Relaxed structures from a DFT study of CH3CO adsorbed on Si-terminated IrSi(011) (axes b < a < c)

They can include metastable forms and reference structures, such as a clean host or a free molecule. Learned potentials proposed many of the starting structures, and made any amorphous part.

A slab (C2H3Ir48OSi48), relaxed in rev-vdW-DF2 with the first 48 atoms held:
102
Lattice="13.176 0 0 -5.5698 11.9409 0 0 0 22.5" pbc="T T F"
Si 6.923 2.416 6
Si -0.296 2.818 6
Si 2.237 5.401 6
Si 8.194 5.803 6
Si -2.449 8.386 6
Si 3.507 8.788 6
Si 6.04 11.371 6
Si -1.179 11.774 6
Ir 0.398 0.6 6.788
Ir 4.62 2.107 6.788
Ir 8.888 3.585 6.788
Ir -0.066 5.092 6.788
Ir 4.201 6.571 6.788
Ir 8.423 8.078 6.788
Ir -0.485 9.556 6.788
Ir 3.737 11.063 6.788
Ir 6.696 0.194 7.05
Ir 10.963 1.672 7.05
Ir 2.009 3.179 7.05
Ir 6.277 4.657 7.05
Ir -2.677 6.164 7.05
Ir 1.59 7.643 7.05
Ir 5.812 9.15 7.05
Ir -3.096 10.628 7.05
Si 2.703 0.961 7.837
Si 8.66 1.364 7.837
Si 11.193 3.947 7.837
Si 3.973 4.349 7.837
Si 6.506 6.932 7.837
Si -0.713 7.334 7.837
Si 1.82 9.917 7.837
Si 7.777 10.319 7.837
Si 12.434 0.724 8.916
Si 5.215 1.126 8.916
Si 7.747 3.709 8.916
Si 0.528 4.111 8.916
Si 3.061 6.694 8.916
Si 9.018 7.096 8.916
Si -1.625 9.68 8.916
Si 4.331 10.082 8.916
Ir 10.131 0.415 9.704
Ir 1.222 1.894 9.704
Ir 5.444 3.401 9.704
Ir 9.712 4.879 9.704
Ir 0.758 6.386 9.704
Ir 5.025 7.864 9.704
Ir -3.929 9.371 9.704
Ir 0.339 10.849 9.704
Ir 7.519 1.503 9.91
Ir -1.377 2.975 9.91
Ir 2.837 4.497 9.912
Ir 7.115 5.966 9.914
Ir -1.853 7.469 9.912
Ir 6.64 10.459 9.912
Ir -2.258 11.934 9.911
Ir 2.421 8.942 9.992
Si 3.511 2.277 10.737
Si 9.505 2.653 10.747
Si -1.183 5.264 10.739
Si 4.822 5.64 10.731
Si 0.128 8.617 10.726
Si 2.622 11.251 10.738
Si -4.556 11.608 10.739
Si 7.315 8.247 10.752
Si 0.114 2.141 11.879
Si 6.141 2.509 11.879
Si 8.603 5.132 11.887
Si 1.428 5.528 11.884
Si 3.929 8.13 11.88
Si -3.225 8.465 11.88
Si -0.761 11.106 11.872
Si 5.261 11.459 11.886
Ir 6.843 0.309 12.602
Ir 10.987 1.858 12.595
Ir 2.162 3.291 12.574
Ir 6.296 4.837 12.58
Ir -2.533 6.255 12.613
Ir 5.974 9.254 12.61
Ir -3.062 10.803 12.568
Ir 4.196 1.354 12.8
Ir 8.378 2.887 12.807
Ir -0.492 4.336 12.77
Ir 3.712 5.863 12.803
Ir 8.008 7.325 12.813
Ir 1.679 7.787 12.833
Ir -0.969 8.83 12.777
Ir 3.302 10.316 12.781
Ir 7.505 11.843 12.808
Si 9.107 0.646 13.41
Si 1.871 1.067 13.404
Si 4.417 3.628 13.413
Si 10.354 4.045 13.425
Si 5.684 7.03 13.408
Si 8.234 9.608 13.415
Si 0.945 10.066 13.434
Si -0.354 6.594 13.543
C 1.588 7.281 14.732
O 0.484 6.693 15.131
H 3.443 8.103 15.458
C 2.586 7.522 15.814
H 2.932 6.55 16.205
H 2.084 8.046 16.645

A slab (C2H3Ir48OSi48), relaxed in rev-vdW-DF2 with the first 48 atoms held:
102
Lattice="13.176 0 0 -5.5698 11.9409 0 0 0 22.5" pbc="T T F"
Si 6.923 2.416 6
Si -0.296 2.818 6
Si 2.237 5.401 6
Si 8.194 5.803 6
Si -2.449 8.386 6
Si 3.507 8.788 6
Si 6.04 11.371 6
Si -1.179 11.774 6
Ir 0.398 0.6 6.788
Ir 4.62 2.107 6.788
Ir 8.888 3.585 6.788
Ir -0.066 5.092 6.788
Ir 4.201 6.571 6.788
Ir 8.423 8.078 6.788
Ir -0.485 9.556 6.788
Ir 3.737 11.063 6.788
Ir 6.696 0.194 7.05
Ir 10.963 1.672 7.05
Ir 2.009 3.179 7.05
Ir 6.277 4.657 7.05
Ir -2.677 6.164 7.05
Ir 1.59 7.643 7.05
Ir 5.812 9.15 7.05
Ir -3.096 10.628 7.05
Si 2.703 0.961 7.837
Si 8.66 1.364 7.837
Si 11.193 3.947 7.837
Si 3.973 4.349 7.837
Si 6.506 6.932 7.837
Si -0.713 7.334 7.837
Si 1.82 9.917 7.837
Si 7.777 10.319 7.837
Si 12.434 0.724 8.916
Si 5.215 1.126 8.916
Si 7.747 3.709 8.916
Si 0.528 4.111 8.916
Si 3.061 6.694 8.916
Si 9.018 7.096 8.916
Si -1.625 9.68 8.916
Si 4.331 10.082 8.916
Ir 10.131 0.415 9.704
Ir 1.222 1.894 9.704
Ir 5.444 3.401 9.704
Ir 9.712 4.879 9.704
Ir 0.758 6.386 9.704
Ir 5.025 7.864 9.704
Ir -3.929 9.371 9.704
Ir 0.339 10.849 9.704
Ir 7.526 1.501 9.913
Ir 2.834 4.483 9.901
Ir 7.109 5.955 9.911
Ir -1.854 7.492 9.898
Ir 2.426 8.946 9.904
Ir 6.636 10.456 9.91
Ir -2.262 11.924 9.905
Ir -1.347 3.022 10.011
Si 3.524 2.261 10.72
Si -1.187 5.313 10.692
Si 4.811 5.632 10.729
Si 7.31 8.239 10.727
Si 0.132 8.624 10.731
Si 2.626 11.226 10.734
Si -4.557 11.59 10.73
Si 9.509 2.635 10.755
Si 0.072 2.018 11.872
Si 6.119 2.46 11.878
Si 8.561 5.076 11.871
Si 1.405 5.442 11.87
Si 3.886 8.072 11.874
Si -3.265 8.411 11.871
Si -0.788 11.066 11.878
Si 5.229 11.42 11.889
Ir 2.138 3.2 12.526
Ir -2.522 6.182 12.521
Ir 1.567 7.782 12.548
Ir 6.828 0.244 12.58
Ir 10.935 1.783 12.637
Ir 6.255 4.803 12.573
Ir 5.943 9.194 12.571
Ir -3.099 10.754 12.557
Ir 4.181 1.305 12.782
Ir 8.339 2.844 12.794
Ir -0.519 4.162 12.784
Ir 3.644 5.825 12.778
Ir 7.977 7.264 12.771
Ir -1.039 8.817 12.777
Ir 3.282 10.249 12.776
Ir 7.472 11.767 12.802
Si 9.067 0.583 13.426
Si 1.857 0.989 13.403
Si 4.376 3.592 13.39
Si 10.29 4.017 13.435
Si 5.629 6.987 13.406
Si 8.203 9.535 13.413
Si 0.952 9.961 13.411
Si -0.343 6.636 13.451
C -0.067 4.568 14.661
O -0.025 5.824 15.017
H -0.007 2.559 15.432
C 0.175 3.589 15.758
H 1.222 3.69 16.093
H -0.474 3.845 16.612
